Relaxed structures from a DFT study of MoCl5 adsorbed on Mo(111)

They can include metastable forms and reference structures, such as a clean host or a free molecule. Learned potentials proposed many of the starting structures, and made any amorphous part.

A slab (Cl5Mo85), relaxed in rev-vdW-DF2 with the first 42 atoms held:
90
Lattice="11.7814 0 0 -5.8907 10.203 0 0 0 27.5" pbc="T T F"
Mo 9.257 0.486 6
Mo 1.683 1.943 6
Mo 5.891 3.401 6
Mo -1.683 4.859 6
Mo 2.525 6.316 6
Mo 6.732 7.774 6
Mo -0.841 9.231 6
Mo 6.732 0.972 6.909
Mo -0.841 2.429 6.909
Mo 3.366 3.887 6.909
Mo 7.574 5.344 6.909
Mo 0 6.802 6.909
Mo 4.208 8.26 6.909
Mo -3.366 9.717 6.909
Mo 0 0 7.818
Mo 4.208 1.458 7.818
Mo 8.415 2.915 7.818
Mo 0.842 4.373 7.818
Mo 5.049 5.83 7.818
Mo -2.525 7.288 7.818
Mo 1.683 8.745 7.818
Mo 9.257 0.486 8.727
Mo 1.683 1.943 8.727
Mo 5.891 3.401 8.727
Mo -1.683 4.859 8.727
Mo 2.525 6.316 8.727
Mo 6.732 7.774 8.727
Mo -0.841 9.231 8.727
Mo 6.732 0.972 9.636
Mo -0.841 2.429 9.636
Mo 3.366 3.887 9.636
Mo 7.574 5.344 9.636
Mo 0 6.802 9.636
Mo 4.208 8.26 9.636
Mo -3.366 9.717 9.636
Mo 0 0 10.545
Mo 4.208 1.458 10.545
Mo 8.415 2.915 10.545
Mo 0.842 4.373 10.545
Mo 5.049 5.83 10.545
Mo -2.525 7.288 10.545
Mo 1.683 8.745 10.545
Mo -1.696 4.858 11.446
Mo 9.254 0.494 11.474
Mo 1.681 1.936 11.476
Mo 5.897 3.404 11.477
Mo 2.526 6.318 11.464
Mo 6.738 7.772 11.477
Mo -0.847 9.23 11.471
Mo 6.726 0.967 12.339
Mo -0.839 2.434 12.376
Mo 3.367 3.882 12.379
Mo 7.589 5.337 12.371
Mo -0.004 6.789 12.365
Mo 4.21 8.249 12.386
Mo -3.372 9.719 12.396
Mo 11.764 0.004 13.309
Mo 4.21 1.464 13.313
Mo 8.415 2.92 13.344
Mo 0.836 4.364 13.271
Mo 5.062 5.836 13.307
Mo -2.532 7.26 13.33
Mo 1.674 8.729 13.297
Mo 9.226 0.489 14.178
Mo 5.905 3.413 14.191
Mo -1.677 4.838 14.192
Mo 2.504 6.298 14.224
Mo 6.769 7.757 14.236
Mo -0.854 9.239 14.164
Mo 1.674 1.94 14.253
Mo 6.709 0.924 15.007
Mo 3.373 3.895 15.015
Mo 4.197 8.251 15.008
Mo -3.386 9.749 15.028
Mo -0.83 2.404 15.106
Mo 7.513 5.346 15.149
Mo 0.027 6.789 15.074
Mo 4.196 1.493 15.775
Mo 4.975 5.85 15.822
Mo 1.644 8.716 15.798
Mo 5.838 10.141 15.801
Mo 8.452 2.926 15.937
Mo 0.885 4.367 15.894
Mo -2.454 7.295 15.863
Mo -1.678 4.844 16.643
Cl 10.574 1.44 17.436
Cl 6.807 1.605 17.395
Cl -0.222 7.912 17.382
Cl 6.71 5.528 17.544
Cl 0.202 4.521 18.24

A slab (Cl5Mo85), relaxed in rev-vdW-DF2 with the first 42 atoms held:
90
Lattice="11.7814 0 0 -5.8907 10.203 0 0 0 27.5" pbc="T T F"
Mo 9.257 0.486 6
Mo 1.683 1.943 6
Mo 5.891 3.401 6
Mo -1.683 4.859 6
Mo 2.525 6.316 6
Mo 6.732 7.774 6
Mo -0.841 9.231 6
Mo 6.732 0.972 6.909
Mo -0.841 2.429 6.909
Mo 3.366 3.887 6.909
Mo 7.574 5.344 6.909
Mo 0 6.802 6.909
Mo 4.208 8.26 6.909
Mo -3.366 9.717 6.909
Mo 0 0 7.818
Mo 4.208 1.458 7.818
Mo 8.415 2.915 7.818
Mo 0.842 4.373 7.818
Mo 5.049 5.83 7.818
Mo -2.525 7.288 7.818
Mo 1.683 8.745 7.818
Mo 9.257 0.486 8.727
Mo 1.683 1.943 8.727
Mo 5.891 3.401 8.727
Mo -1.683 4.859 8.727
Mo 2.525 6.316 8.727
Mo 6.732 7.774 8.727
Mo -0.841 9.231 8.727
Mo 6.732 0.972 9.636
Mo -0.841 2.429 9.636
Mo 3.366 3.887 9.636
Mo 7.574 5.344 9.636
Mo 0 6.802 9.636
Mo 4.208 8.26 9.636
Mo -3.366 9.717 9.636
Mo 0 0 10.545
Mo 4.208 1.458 10.545
Mo 8.415 2.915 10.545
Mo 0.842 4.373 10.545
Mo 5.049 5.83 10.545
Mo -2.525 7.288 10.545
Mo 1.683 8.745 10.545
Mo 6.737 7.788 11.447
Mo 9.262 0.487 11.475
Mo 1.684 1.936 11.476
Mo 5.893 3.397 11.467
Mo -1.681 4.865 11.472
Mo 2.518 6.32 11.476
Mo -0.848 9.226 11.476
Mo -0.84 2.43 12.34
Mo 6.723 0.97 12.385
Mo 3.362 3.886 12.377
Mo 7.564 5.351 12.364
Mo 0.008 6.802 12.397
Mo 4.211 8.252 12.373
Mo -3.38 9.701 12.375
Mo 4.203 1.437 13.307
Mo 8.403 2.925 13.296
Mo 0.84 4.362 13.315
Mo 5.041 5.835 13.269
Mo -2.546 7.302 13.333
Mo 1.693 8.751 13.31
Mo -5.887 10.195 13.344
Mo 9.271 0.506 14.176
Mo 1.685 1.911 14.191
Mo 5.881 3.424 14.227
Mo -1.674 4.854 14.165
Mo 2.518 6.319 14.25
Mo 6.709 7.768 14.194
Mo -0.874 9.206 14.234
Mo 6.726 0.979 15.006
Mo -0.877 2.463 15.007
Mo 3.363 3.874 15.014
Mo 0.034 6.795 15.03
Mo 7.545 5.319 15.074
Mo 4.173 8.25 15.105
Mo -3.336 9.76 15.153
Mo 4.257 1.512 15.822
Mo 8.397 2.949 15.798
Mo 0.867 4.347 15.777
Mo 1.654 8.813 15.804
Mo 5.009 5.784 15.89
Mo -2.556 7.219 15.862
Mo 5.874 10.151 15.939
Mo 6.715 7.767 16.642
Cl -0.316 2.055 17.391
Cl 8.622 4.963 17.383
Cl 3.544 9.086 17.429
Cl 3.13 0.16 17.546
Cl 5.477 6.307 18.235

A slab (Cl5Mo85), relaxed in rev-vdW-DF2 with the first 42 atoms held:
90
Lattice="11.7814 0 0 -5.8907 10.203 0 0 0 27.5" pbc="T T F"
Mo 9.257 0.486 6
Mo 1.683 1.943 6
Mo 5.891 3.401 6
Mo -1.683 4.859 6
Mo 2.525 6.316 6
Mo 6.732 7.774 6
Mo -0.841 9.231 6
Mo 6.732 0.972 6.909
Mo -0.841 2.429 6.909
Mo 3.366 3.887 6.909
Mo 7.574 5.344 6.909
Mo 0 6.802 6.909
Mo 4.208 8.26 6.909
Mo -3.366 9.717 6.909
Mo 0 0 7.818
Mo 4.208 1.458 7.818
Mo 8.415 2.915 7.818
Mo 0.842 4.373 7.818
Mo 5.049 5.83 7.818
Mo -2.525 7.288 7.818
Mo 1.683 8.745 7.818
Mo 9.257 0.486 8.727
Mo 1.683 1.943 8.727
Mo 5.891 3.401 8.727
Mo -1.683 4.859 8.727
Mo 2.525 6.316 8.727
Mo 6.732 7.774 8.727
Mo -0.841 9.231 8.727
Mo 6.732 0.972 9.636
Mo -0.841 2.429 9.636
Mo 3.366 3.887 9.636
Mo 7.574 5.344 9.636
Mo 0 6.802 9.636
Mo 4.208 8.26 9.636
Mo -3.366 9.717 9.636
Mo 0 0 10.545
Mo 4.208 1.458 10.545
Mo 8.415 2.915 10.545
Mo 0.842 4.373 10.545
Mo 5.049 5.83 10.545
Mo -2.525 7.288 10.545
Mo 1.683 8.745 10.545
Mo 9.252 0.496 11.46
Mo 1.688 1.949 11.465
Mo 5.893 3.4 11.473
Mo -1.682 4.854 11.473
Mo 2.524 6.311 11.47
Mo 6.733 7.772 11.468
Mo -0.849 9.237 11.465
Mo 6.733 0.961 12.366
Mo -0.836 2.417 12.368
Mo 3.361 3.877 12.387
Mo 7.574 5.336 12.385
Mo 0.003 6.798 12.382
Mo 4.207 8.257 12.401
Mo -3.365 9.715 12.389
Mo 1.669 8.756 13.241
Mo -0.004 0.015 13.251
Mo 4.229 1.452 13.312
Mo 8.423 2.884 13.325
Mo 0.826 4.346 13.305
Mo 5.033 5.843 13.292
Mo -2.529 7.295 13.294
Mo 9.253 0.479 14.21
Mo 5.909 3.404 14.216
Mo -1.702 4.844 14.22
Mo 1.674 1.908 14.261
Mo 2.499 6.329 14.255
Mo 6.715 7.792 14.256
Mo -0.82 9.226 14.258
Mo 3.362 3.88 15.007
Mo 7.56 5.354 15.002
Mo -0.016 6.783 15.01
Mo -3.356 9.721 15.029
Mo 6.748 0.938 15.105
Mo -0.838 2.39 15.104
Mo 4.179 8.287 15.051
Mo 5.026 5.814 15.736
Mo -2.54 7.282 15.735
Mo 4.187 1.485 15.773
Mo 0.861 4.384 15.762
Mo -5.84 10.124 15.848
Mo 8.386 2.964 15.867
Mo 1.682 8.644 15.851
Mo 9.14 0.628 17.247
Cl 6.802 1.747 17.445
Cl -1.401 2.928 17.445
Cl 5.373 9.82 18.119
Cl 2.093 8.8 18.159
Cl 8.979 1.218 19.585
